Relaxed structures from a DFT study of Ir(EtCp)(cod) adsorbed on Ir(111) precovered with 5.0 O per nm²

They can include metastable forms and reference structures, such as a clean host or a free molecule. Learned potentials proposed many of the starting structures, and made any amorphous part.

A slab (C15H21Ir151O8), relaxed in rev-vdW-DF2 with the first 100 atoms held:
195
Lattice="13.643 0 0 -6.8215 11.8152 0 0 0 32.5" pbc="T T F"
Ir 1.364 0.788 6
Ir 4.093 0.788 6
Ir 6.821 0.788 6
Ir 9.55 0.788 6
Ir 12.279 0.788 6
Ir 0 3.151 6
Ir 2.729 3.151 6
Ir 5.457 3.151 6
Ir 8.186 3.151 6
Ir 10.914 3.151 6
Ir -1.364 5.514 6
Ir 1.364 5.514 6
Ir 4.093 5.514 6
Ir 6.822 5.514 6
Ir 9.55 5.514 6
Ir -2.729 7.877 6
Ir 0 7.877 6
Ir 2.729 7.877 6
Ir 5.457 7.877 6
Ir 8.186 7.877 6
Ir -4.093 10.24 6
Ir -1.364 10.24 6
Ir 1.364 10.24 6
Ir 4.093 10.24 6
Ir 6.822 10.24 6
Ir 0 0 8.228
Ir 2.729 0 8.228
Ir 5.457 0 8.228
Ir 8.186 0 8.228
Ir 10.914 0 8.228
Ir -1.364 2.363 8.228
Ir 1.364 2.363 8.228
Ir 4.093 2.363 8.228
Ir 6.822 2.363 8.228
Ir 9.55 2.363 8.228
Ir -2.729 4.726 8.228
Ir 0 4.726 8.228
Ir 2.729 4.726 8.228
Ir 5.457 4.726 8.228
Ir 8.186 4.726 8.228
Ir -4.093 7.089 8.228
Ir -1.364 7.089 8.228
Ir 1.364 7.089 8.228
Ir 4.093 7.089 8.228
Ir 6.821 7.089 8.228
Ir -5.457 9.452 8.228
Ir -2.729 9.452 8.228
Ir 0 9.452 8.228
Ir 2.729 9.452 8.228
Ir 5.457 9.452 8.228
Ir 0 1.575 10.456
Ir 2.729 1.575 10.456
Ir 5.457 1.575 10.456
Ir 8.186 1.575 10.456
Ir 10.914 1.575 10.456
Ir -1.364 3.938 10.456
Ir 1.364 3.938 10.456
Ir 4.093 3.938 10.456
Ir 6.822 3.938 10.456
Ir 9.55 3.938 10.456
Ir -2.729 6.301 10.456
Ir 0 6.301 10.456
Ir 2.729 6.301 10.456
Ir 5.457 6.301 10.456
Ir 8.186 6.301 10.456
Ir -4.093 8.665 10.456
Ir -1.364 8.665 10.456
Ir 1.364 8.665 10.456
Ir 4.093 8.665 10.456
Ir 6.821 8.665 10.456
Ir -5.457 11.027 10.456
Ir -2.729 11.027 10.456
Ir 0 11.027 10.456
Ir 2.729 11.027 10.456
Ir 5.457 11.027 10.456
Ir 1.364 0.788 12.684
Ir 4.093 0.788 12.684
Ir 6.821 0.788 12.684
Ir 9.55 0.788 12.684
Ir 12.279 0.788 12.684
Ir 0 3.151 12.684
Ir 2.729 3.151 12.684
Ir 5.457 3.151 12.684
Ir 8.186 3.151 12.684
Ir 10.914 3.151 12.684
Ir -1.364 5.514 12.684
Ir 1.364 5.514 12.684
Ir 4.093 5.514 12.684
Ir 6.822 5.514 12.684
Ir 9.55 5.514 12.684
Ir -2.729 7.877 12.684
Ir 0 7.877 12.684
Ir 2.729 7.877 12.684
Ir 5.457 7.877 12.684
Ir 8.186 7.877 12.684
Ir -4.093 10.24 12.684
Ir -1.364 10.24 12.684
Ir 1.364 10.24 12.684
Ir 4.093 10.24 12.684
Ir 6.822 10.24 12.684
Ir 2.728 0.017 14.908
Ir 5.459 0.001 14.884
Ir 10.915 0.018 14.899
Ir 4.092 2.348 14.922
Ir -1.353 2.366 14.906
Ir 1.359 2.369 14.877
Ir 6.821 2.379 14.907
Ir 9.539 2.356 14.902
Ir -2.722 4.737 14.907
Ir 0 4.727 14.928
Ir 2.724 4.73 14.884
Ir 5.44 4.719 14.903
Ir 8.2 4.717 14.901
Ir -1.366 7.084 14.881
Ir 1.362 7.084 14.885
Ir 4.108 7.098 14.915
Ir 6.822 7.091 14.881
Ir 9.535 7.081 14.909
Ir -2.717 9.444 14.911
Ir 2.715 9.44 14.905
Ir -5.446 9.458 14.937
Ir -0.011 9.459 14.923
Ir 5.457 9.452 14.884
Ir 1.377 11.807 14.91
Ir 6.809 11.804 14.907
Ir -0.021 1.548 17.131
Ir 5.468 1.581 17.133
Ir 8.182 1.574 17.12
Ir 10.917 1.587 17.117
Ir 4.092 3.929 17.106
Ir 6.826 3.949 17.112
Ir 9.561 3.933 17.123
Ir -1.316 3.966 17.14
Ir -2.764 6.302 17.129
Ir 2.775 6.329 17.067
Ir 5.424 6.325 17.128
Ir 8.172 6.282 17.11
Ir 4.095 8.624 17.131
Ir -4.127 8.683 17.131
Ir 1.349 8.666 17.102
Ir 6.858 8.686 17.109
Ir -5.454 10.996 17.115
Ir -2.723 11.03 17.078
Ir 0.011 11.036 17.129
Ir 2.742 11.024 17.119
Ir 5.43 11.025 17.105
Ir 2.79 1.556 17.21
Ir 1.325 3.993 17.167
Ir 0.029 6.243 17.166
Ir -1.357 8.725 17.219
O 1.325 0.755 18.437
O 2.705 3.238 18.446
O 10.934 3.165 18.445
O 6.79 5.518 18.45
O -2.8 7.869 18.449
O 6.825 0.795 18.465
O 0.057 7.818 18.453
O 4.088 10.213 18.453
H 6.333 8.502 19.246
H 4.389 6.272 19.649
H 2.772 8.319 19.865
H -5.68 10.601 19.928
H 6.205 10.747 20.025
H 7.828 6.798 20.138
C 6.888 8.742 20.205
C 7.071 10.222 20.46
C 4.439 6.377 20.733
C 7.76 7.729 20.709
C 2.64 8.263 20.958
H 1.644 7.806 21.112
H 1.865 10.285 21.096
H 5.856 4.732 21.314
H -3.85 7.385 21.333
H -4.301 9.081 21.275
H 3.625 10.159 21.34
C 3.672 7.327 21.506
C 2.66 9.674 21.547
C 5.195 5.541 21.615
C 8.974 8.083 21.559
Ir 5.879 7.726 21.778
C 7.166 10.546 21.962
H 6.698 11.525 22.147
H -5.425 10.647 22.271
H 2.502 9.665 22.636
C 6.479 9.493 22.822
C 4.964 6.003 22.941
C 4.053 7.119 22.878
C 8.632 8.026 23.059
C 7.179 8.357 23.348
H 8.818 7.006 23.43
H 5.642 9.863 23.425
H -4.345 8.693 23.642
H 3.671 7.668 23.736
H 5.418 5.604 23.844
H 6.823 7.971 24.312
